Relaxed surfaces of La2MgGeO6 (R-3)

Miller indices refer to the conventional cell with roughly a = 5.5 Å, c = 13.3 Å. A slab's termination, or an adsorbate's site, needn't be the most stable one. Unless it was free, the lattice is the bulk crystal's, which may come from another functional.

A (10-11) slab (6 Ge, 12 La, 6 Mg and 36 O atoms), relaxed in r2SCAN with the first 22 atoms held:
60
Lattice="5.4693 0 0 -0.1028 9.5317 0 0 0 29.1409" pbc="T T F"
Ge 2.632 4.736 12.32
Ge 5.315 9.502 12.32
O 5.408 1.677 13.141
O 2.622 6.443 13.141
La 2.651 1.55 13.443
O 1.149 4.24 13.389
La 5.334 6.316 13.443
O 3.832 9.005 13.389
O 3.792 4.071 13.662
O 1.006 8.837 13.662
Mg 5.366 3.137 14.57
Mg 2.58 7.903 14.57
O 1.472 2.203 15.478
O 4.155 6.969 15.478
La 2.612 4.724 15.698
La 5.296 9.49 15.698
O 4.115 2.035 15.752
O 1.329 6.801 15.752
O 5.325 4.597 16
O 2.539 9.363 16
Ge 2.632 1.539 16.821
Ge 5.315 6.304 16.821
O 5.05 1.364 7.229
O 0.549 4.448 7.752
Ge 5.364 2.851 8.058
La 2.584 5.37 8.698
La -0.092 9.235 8.9
O 3.911 3.192 9.084
O 3.945 7.238 9.133
O 1.303 7.428 9.134
O 1.011 2.196 9.304
Mg 2.728 1.82 10.094
Mg 5.392 6.403 10.163
O 4.214 0.597 10.818
O 1.466 5.305 10.891
O 1.457 0.429 11.247
La 2.653 7.922 11.171
La 5.402 3.179 11.254
O 4.136 5.27 11.281
O 2.648 3.012 11.607
O 5.3 7.806 11.551
O 2.615 3.262 17.534
O 5.33 8 17.59
O 1.128 1.005 17.86
La 5.331 3.095 17.886
O 3.806 5.845 17.894
La 2.508 7.884 17.97
O 3.797 0.969 18.25
O 1.049 5.677 18.323
Mg 2.535 4.455 19.047
Mg 5.239 9.403 18.978
O 4.253 4.079 19.837
O 3.858 8.378 20.007
O 1.216 8.568 20.007
O 1.352 3.082 20.057
La 5.253 6.57 20.241
La 2.68 0.904 20.443
Ge 5.368 3.423 21.082
O 4.715 1.827 21.389
O 0.213 4.91 21.912
